Relaxed crystal structures

CuNi3Sn2S8 (Imm2), relaxed in r2SCAN:
{"group": "Imm2", "cell": {"a": 7.032, "b": 7.222, "c": 10.03}, "sites": [["Cu", "2a", 0, 0, 0], ["Ni", "2b", 0, 0.5, 0.2766], ["Ni", "4c", 0.2513, 0, 0.3866], ["Sn", "4d", 0, 0.2512, 0.6388], ["S", "4c", 0.246, 0, 0.1492], ["S", "4c", 0.258, 0, 0.6262], ["S", "4d", 0, 0.2261, 0.3853], ["S", "4d", 0, 0.274, 0.8881]]}

Cu2NiSnS4 (C2), relaxed in r2SCAN:
{"group": "C2", "cell": {"a": 11.856, "b": 5.253, "c": 5.421, "beta": 115.23}, "sites": [["Cu", "4c", 0.2464, 0, 0.2382], ["Ni", "2a", 0, 0.5344, 0], ["Sn", "2b", 0, 0.0147, 0.5], ["S", "4c", 0.1272, 0.2724, 0.9001], ["S", "4c", 0.1348, 0.7339, 0.3816]]}

CuTiSnS4 (Imma), relaxed in r2SCAN:
{"group": "Imma", "cell": {"a": 7.366, "b": 7.122, "c": 10.429}, "sites": [["Ti", "4a", 0, 0, 0], ["Sn", "4d", 0.25, 0.25, 0.75], ["Cu", "4e", 0, 0.25, 0.3798], ["S", "8h", 0, 0.0073, 0.2343], ["S", "8i", 0.2359, 0.25, 0.9991]]}

CuSnVS4 (Imma), relaxed in r2SCAN:
{"group": "Imma", "cell": {"a": 7.316, "b": 7.022, "c": 10.386}, "sites": [["V", "4a", 0, 0, 0], ["Sn", "4d", 0.25, 0.25, 0.75], ["Cu", "4e", 0, 0.25, 0.383], ["S", "8h", 0, 0.0039, 0.2374], ["S", "8i", 0.2347, 0.25, -0.0032]]}

Cu2NiSn3S8 (R-3m), relaxed in r2SCAN:
{"group": "R-3m", "cell": {"a": 7.335, "c": 17.684}, "sites": [["Ni", "3a", 0, 0, 0], ["Sn", "9d", 0.5, 0, 0.5], ["Cu", "6c", 0, 0, 0.3852], ["S", "6c", 0, 0, 0.2516], ["S", "18h", 0.1569, -0.1569, 0.0812]]}

Zr2Co3CuSn2 (P-4m2), relaxed in r2SCAN:
{"group": "P-4m2", "cell": {"a": 4.45, "c": 6.309}, "sites": [["Cu", "1a", 0, 0, 0], ["Co", "1b", 0.5, 0.5, 0], ["Co", "1c", 0.5, 0.5, 0.5], ["Co", "1d", 0, 0, 0.5], ["Zr", "2g", 0, 0.5, 0.2528], ["Sn", "2g", 0, 0.5, 0.7486]]}

Zr3Co5CuSn3 (P3m1), relaxed in r2SCAN:
{"group": "P3m1", "cell": {"a": 4.454, "c": 10.877}, "sites": [["Cu", "1a", 0, 0, 0], ["Zr", "1b", "1/3", "2/3", 0.0855], ["Co", "1c", "2/3", "1/3", 0.1656], ["Sn", "1a", 0, 0, 0.2528], ["Co", "1b", "1/3", "2/3", 0.3326], ["Zr", "1c", "2/3", "1/3", 0.4174], ["Co", "1a", 0, 0, 0.5003], ["Sn", "1b", "1/3", "2/3", 0.5824], ["Co", "1c", "2/3", "1/3", 0.6652], ["Zr", "1a", 0, 0, 0.7469], ["Co", "1b", "1/3", "2/3", 0.8332], ["Sn", "1c", "2/3", "1/3", 0.9138]]}

Cu2Ni3SnS6 (P1), relaxed in r2SCAN:
{"group": "P1", "cell": {"a": 5.304, "b": 5.318, "c": 8.189, "alpha": 90.63, "beta": 108.1, "gamma": 90.49}, "sites": [["Cu", "1a", 0, 0, 0], ["Cu", "1a", 0.1926, 0.508, 0.3568], ["Ni", "1a", 0.3514, 0.0143, 0.7192], ["Ni", "1a", 0.5031, 0.4834, 0.0076], ["Ni", "1a", 0.8301, 0.5163, 0.6729], ["Sn", "1a", 0.68, 0.0028, 0.353], ["S", "1a", 0.0472, 0.7576, 0.5379], ["S", "1a", 0.1484, 0.2805, 0.8428], ["S", "1a", 0.3266, 0.7393, 0.1659], ["S", "1a", 0.496, 0.2562, 0.5405], ["S", "1a", 0.6652, 0.7423, 0.8474], ["S", "1a", 0.857, 0.2714, 0.1767]]}
